Relaxed crystal structures

BaSr(O2)2 (C2/m), relaxed in r2SCAN:
{"group": "C2/m", "cell": {"a": 6.595, "b": 5.199, "c": 5.624, "beta": 92.14}, "sites": [["Ba", "2a", 0, 0, 0], ["Sr", "2d", 0, 0.5, 0.5], ["O", "4i", 0.1123, 0, 0.497], ["O", "4i", 0.4062, 0, 0.0684]]}
